Relaxed surfaces of Gd3NbO7 (Cmcm)

Miller indices refer to the conventional cell with roughly a = 7.5 Å, b = 10.6 Å, c = 7.6 Å. A slab's termination, or an adsorbate's site, needn't be the most stable one. Unless it was free, the lattice is the bulk crystal's, which may come from another functional.

A (011) slab (24 Gd, 8 Nb and 56 O atoms), relaxed in r2SCAN+rVV10 with the first 38 atoms held:
88
Lattice="7.4505 0 0 0 12.9997 0 0 0 26.8763" pbc="T T F"
O 3.725 4.232 11.202
O 0 10.791 11.16
O 1.458 7.703 11.337
O 5.992 7.703 11.337
Gd 1.994 9.905 11.791
Gd 5.457 9.905 11.791
Gd 0 0 11.902
Nb 3.725 0 11.902
Nb 0 6.5 11.902
Gd 3.725 6.5 11.902
Gd 1.994 3.094 12.013
Gd 5.457 3.094 12.013
O 1.458 5.296 12.467
O 5.992 5.296 12.467
O 0 2.209 12.644
O 3.725 8.767 12.602
O 2.267 12.073 12.855
O 5.184 12.073 12.855
O 3.725 1.65 13.042
O 0 7.039 13.834
O 1.458 9.616 14.021
O 5.992 9.616 14.021
O 3.725 6.481 14.232
O 0 12.921 14.274
O 2.267 3.393 14.409
O 5.184 3.393 14.409
Gd 1.732 5.595 14.863
Gd 5.719 5.595 14.863
Gd 0 2.189 14.974
Nb 3.725 2.189 14.974
Nb 0 8.689 14.974
Gd 3.725 8.689 14.974
Gd 1.732 11.784 15.085
Gd 5.719 11.784 15.085
O 2.267 0.986 15.539
O 5.184 0.986 15.539
O 0 4.457 15.674
O 3.725 10.898 15.716
O 7.43 2.544 7.71
O 1.556 5.225 7.977
O 5.914 5.278 8.01
O 5.169 11.915 8.019
O 3.675 2.205 8.287
O 3.091 9.204 8.327
O 0.147 8.688 8.446
O 2.197 11.885 8.454
Nb 0.014 4.241 8.617
Gd 5.659 1.315 8.7
Gd 1.714 1.303 8.8
Nb 3.758 10.867 8.769
Gd 1.762 7.3 8.928
Gd 7.21 10.903 8.868
Gd 3.902 4.328 8.973
Gd 5.809 7.476 9.068
O 7.359 0.107 9.544
O 5.373 9.752 9.522
O 3.784 6.587 9.644
O 5.935 3.346 9.78
O 1.305 3.335 9.874
O 0.003 5.975 9.999
O 3.618 11.235 10.736
O 5.125 0.883 10.903
O 2.232 0.895 10.974
O 5.957 7.794 15.903
O 1.4 7.806 15.974
O 7.343 10.453 16.141
O 3.728 2.714 16.877
O 5.03 5.354 17.002
O 2.21 5.343 17.096
O 0.059 2.102 17.232
O 3.634 8.582 17.332
O 1.647 11.937 17.354
Gd 2.084 1.213 17.808
Gd 5.487 1.389 17.949
Gd 0.177 4.361 17.904
Gd 3.485 10.786 18.008
Gd 5.44 7.386 18.076
Nb 0.033 10.821 18.107
Gd 1.934 7.374 18.177
Nb 3.739 4.448 18.259
O 3.872 0.001 18.43
O 5.922 9.804 18.422
O 6.816 12.485 18.55
O 7.4 6.484 18.589
O 2.188 3.412 18.866
O 5.281 3.464 18.899
O 1.444 9.774 18.857
O 3.705 6.145 19.166

A (110) slab (12 Gd, 4 Nb and 28 O atoms), relaxed in r2SCAN+rVV10 with the first 19 atoms held:
44
Lattice="6.4727 0 0 0 7.5445 0 0 0 27.5657" pbc="T T F"
Nb 4.329 0 11.837
Gd 0.861 1.886 11.84
Nb 4.329 3.772 11.837
Gd 1.324 5.658 11.835
O 3.771 5.658 12.23
O 6.238 4.011 12.277
O 6.238 7.306 12.277
O 4.099 0.239 13.783
O 4.099 3.534 13.783
O 1.119 1.886 14.097
O 1.178 5.658 14.055
Gd 3.317 5.658 14.667
Gd 0 0 14.884
Gd 0 3.772 14.884
Gd 3.156 1.886 15.101
O 5.295 1.886 15.713
O 5.354 5.658 15.671
O 2.374 4.011 15.985
O 2.374 7.306 15.985
O 6.442 0.029 7.862
O 3.228 5.673 7.985
O 3.262 1.834 8.182
Gd 5.384 5.753 8.525
Gd 2.039 7.514 8.747
Gd 5.292 1.605 8.958
Gd 2.43 3.761 9.027
O 0.853 2.125 9.603
O 0.946 5.504 9.623
O 4.602 3.967 9.866
O 4.628 7.211 9.94
O 2.415 0.242 11.321
O 2.438 3.521 11.421
O 4.847 1.864 11.451
O 0.093 3.777 17.16
O 2.875 1.842 17.452
O 0.261 0.277 17.631
Nb 2.239 7.523 17.8
Gd 5.354 2.1 17.93
Gd 5.633 5.674 17.905
Nb 2.118 3.77 17.982
O 4.005 4.064 18.441
O 1.599 5.695 18.355
O 3.962 7.208 18.471
O 1.162 2.811 19.191

A (021) slab (18 Gd, 6 Nb and 42 O atoms), relaxed in r2SCAN+rVV10 with the first 27 atoms held:
66
Lattice="7.4505 0 0 -3.7252 9.2161 0 0 0 29.2171" pbc="T T F"
O 1.458 2.484 11.998
O 5.992 2.484 11.998
O -1.458 7.075 12.023
O 1.458 7.075 12.023
O 3.725 8.499 12.861
Nb 0 6.128 12.957
Gd 3.725 6.128 12.957
O 3.725 3.757 13.052
O 2.267 0.556 13.916
O 5.184 0.556 13.916
O -1.458 5.182 13.89
O 1.458 5.182 13.89
Gd 1.994 2.954 14.196
Gd 5.457 2.954 14.196
O 0 7.28 14.598
Gd 0 0 15.123
Nb 3.725 0 15.123
O 0 2.33 15.087
O 3.725 6.887 15.16
O 3.725 1.936 15.648
Gd -1.732 6.262 16.05
Gd 1.732 6.262 16.05
O -1.458 8.66 16.331
O 1.458 8.66 16.331
O 2.267 4.034 16.356
O 5.184 4.034 16.356
O 0 5.459 17.194
O 1.329 0.112 7.409
O 5.7 0.029 8.34
Nb 3.791 8.815 8.613
Gd -0.263 8.979 8.572
O 3.515 6.938 8.707
O 0.054 6.872 8.905
O 1.527 3.607 9.599
O 5.9 3.65 9.656
Gd 1.764 5.859 9.845
O -2.067 8.335 9.782
Gd -1.81 6.087 9.921
O -0.06 0.982 10.24
O 3.761 0.792 10.634
Nb -0.017 3.013 10.597
O 3.721 5.331 10.873
Gd 3.808 3.089 10.961
O 0.005 4.936 11.339
Gd 1.733 0.181 11.741
Gd 5.7 0.167 11.768
Gd 0.029 3.023 17.314
Nb 3.731 3.154 17.313
O 0.002 0.744 17.359
O 2.411 6.808 18.141
O -2.246 6.802 18.216
O 2.233 2.207 18.329
O 5.161 2.165 18.339
Gd -1.942 9.107 18.484
Gd 1.963 9.075 18.481
O 3.732 4.378 18.853
O 0.009 8.367 19.243
Gd -0.133 6.188 19.304
O -0.03 3.761 19.541
Nb 3.719 6.482 19.599
O 3.74 8.361 19.896
Gd 2.089 3.54 20.268
Gd 5.311 3.473 20.293
O 2.169 5.767 20.532
O -2.168 5.711 20.551
O 3.674 2.686 21.319

A (001) slab (12 Gd, 4 Nb and 28 O atoms), relaxed in r2SCAN+rVV10 with the first 22 atoms held:
44
Lattice="6.4727 0 0 -2.1847 6.0928 0 0 0 28.8214" pbc="T T F"
O 5.354 0.787 11.462
Gd -0.861 3.044 11.462
O 1.586 3.439 11.462
O -1.007 5.264 11.462
Gd 1.132 5.876 11.462
O 2.374 1.101 13.11
O 4.053 3.486 13.11
Gd 0 0 13.348
Nb 2.144 3.046 13.348
O 0.235 2.606 13.587
O 1.914 4.992 13.587
Gd 3.156 0.217 15.234
O 5.295 0.829 15.234
O 2.702 2.654 15.234
Gd 5.149 3.049 15.234
O -1.066 5.306 15.234
O 0.235 2.606 16.882
O 1.914 4.992 16.882
Gd 0 0 17.121
Nb 2.144 3.046 17.121
O 2.374 1.101 17.359
O 4.053 3.486 17.359
O 5.186 0.906 7.746
O 2.712 2.647 7.669
O -0.931 5.211 7.828
Gd 3.085 0.317 7.889
Gd 5.031 3.082 7.89
O 0.204 2.6 9.338
O 1.907 5.023 9.337
Gd 6.447 0.025 9.537
Nb 2.105 3.076 9.459
O 2.356 1.123 9.825
O 4.025 3.493 9.827
O 5.586 0.711 19.007
O 1.441 3.467 19.032
Gd 1.215 5.898 18.966
Gd -1.054 2.99 19.124
O -0.915 5.251 19.149
O 3.405 1.925 19.698
Nb 2.418 3.133 20.729
Gd 4.316 5.943 20.834
O 2.141 5.077 20.952
O 4.314 3.733 21.133
O 1.19 1.938 21.467

A (011) slab (36 Gd, 12 Nb and 84 O atoms), relaxed in r2SCAN+rVV10 with the first 44 atoms held:
132
Lattice="7.4505 0 0 0 12.9997 0 0 0 33.0202" pbc="T T F"
O 0 7.039 13.834
O 1.458 9.616 14.021
O 5.992 9.616 14.021
O 3.725 6.481 14.232
O 0 12.921 14.274
O 2.267 3.393 14.409
O 5.184 3.393 14.409
Gd 1.732 5.595 14.863
Gd 5.719 5.595 14.863
Gd 0 2.189 14.974
Nb 3.725 2.189 14.974
Nb 0 8.689 14.974
Gd 3.725 8.689 14.974
Gd 1.732 11.784 15.085
Gd 5.719 11.784 15.085
O 2.267 0.986 15.539
O 5.184 0.986 15.539
O 0 4.457 15.674
O 3.725 10.898 15.716
O 1.458 7.763 15.927
O 5.992 7.763 15.927
O 0 10.339 16.114
O 3.725 2.728 16.906
O 2.267 5.305 17.093
O 5.184 5.305 17.093
O 0 2.17 17.304
O 3.725 8.611 17.346
O 1.458 12.082 17.481
O 5.992 12.082 17.481
Gd 1.994 1.284 17.935
Gd 5.457 1.284 17.935
Gd 0 4.378 18.046
Nb 3.725 4.378 18.046
Nb 0 10.878 18.046
Gd 3.725 10.878 18.046
Gd 1.994 7.473 18.157
Gd 5.457 7.473 18.157
O 1.458 9.675 18.611
O 5.992 9.675 18.611
O 3.725 0.146 18.746
O 0 6.587 18.788
O 2.267 3.452 18.999
O 5.184 3.452 18.999
O 3.725 6.028 19.186
O 7.445 2.558 7.675
O 1.567 5.243 7.96
O 5.929 5.293 7.987
O 5.146 11.939 8.026
O 3.157 9.216 8.218
O 3.656 2.243 8.27
O 0.154 8.724 8.42
O 2.179 11.89 8.455
Gd 5.636 1.322 8.648
Nb 0.023 4.256 8.561
Gd 1.707 1.322 8.802
Nb 3.749 10.876 8.768
Gd 1.816 7.371 8.858
Gd 7.22 10.937 8.876
Gd 3.92 4.359 8.977
Gd 5.817 7.537 9.074
O 7.335 0.154 9.54
O 5.372 9.777 9.541
O 3.819 6.608 9.632
O 5.934 3.353 9.748
O 1.282 3.369 9.871
O 0.005 5.987 9.959
O 3.561 11.208 10.739
O 4.987 0.896 10.805
O 2.152 0.928 10.997
O 0.042 10.827 11.122
O 3.732 4.258 11.223
O 1.581 7.732 11.178
O 6.076 7.761 11.371
Nb 7.449 6.436 11.814
Gd 5.45 9.939 11.809
Gd 0.151 0.012 11.899
Gd 5.469 3.059 11.948
Gd 3.582 6.557 11.9
Gd 1.938 9.867 11.893
Nb 3.699 12.986 11.882
Gd 1.955 3.136 11.991
O 6.117 5.224 12.434
O 1.548 5.385 12.471
O 3.726 8.786 12.627
O 7.434 2.203 12.658
O 2.208 12.062 12.844
O 5.121 12.074 12.833
O 3.726 1.608 13.033
O 0.001 11.46 19.988
O 1.395 0.993 20.187
O 5.933 1.005 20.176
O 0 4.282 20.393
O 3.709 10.865 20.362
O 5.273 7.683 20.55
O 2.392 7.843 20.586
Gd 5.68 9.931 21.029
Gd 3.876 0.056 21.122
Nb 7.424 0.082 21.138
Gd 5.663 3.201 21.128
Gd 7.307 6.51 21.12
Gd 1.744 10.009 21.072
Gd 1.725 3.129 21.212
Nb 3.724 6.632 21.206
O 2.351 5.306 21.649
O 5.306 5.336 21.843
O 0.007 8.809 21.797
O 3.768 2.24 21.898
O 5.877 12.139 22.023
O 1.262 12.172 22.215
O 7.287 1.859 22.281
O 3.73 7.08 23.061
O 5.007 9.699 23.149
O 2.209 9.715 23.273
O 0.094 6.46 23.388
O 1.647 3.29 23.479
O 3.609 12.914 23.48
Gd 2.092 5.531 23.946
Gd 0.195 8.708 24.043
Gd 3.495 2.13 24.144
Gd 5.541 5.696 24.162
Gd 5.432 11.746 24.218
Nb 0.024 2.192 24.252
Gd 1.911 11.746 24.373
Nb 3.749 8.811 24.459
O 5.904 1.178 24.565
O 3.88 4.344 24.6
O 6.882 3.852 24.802
O 7.381 10.825 24.751
O 1.421 1.128 24.994
O 2.204 7.775 25.033
O 5.292 7.824 25.06
O 3.72 10.51 25.346
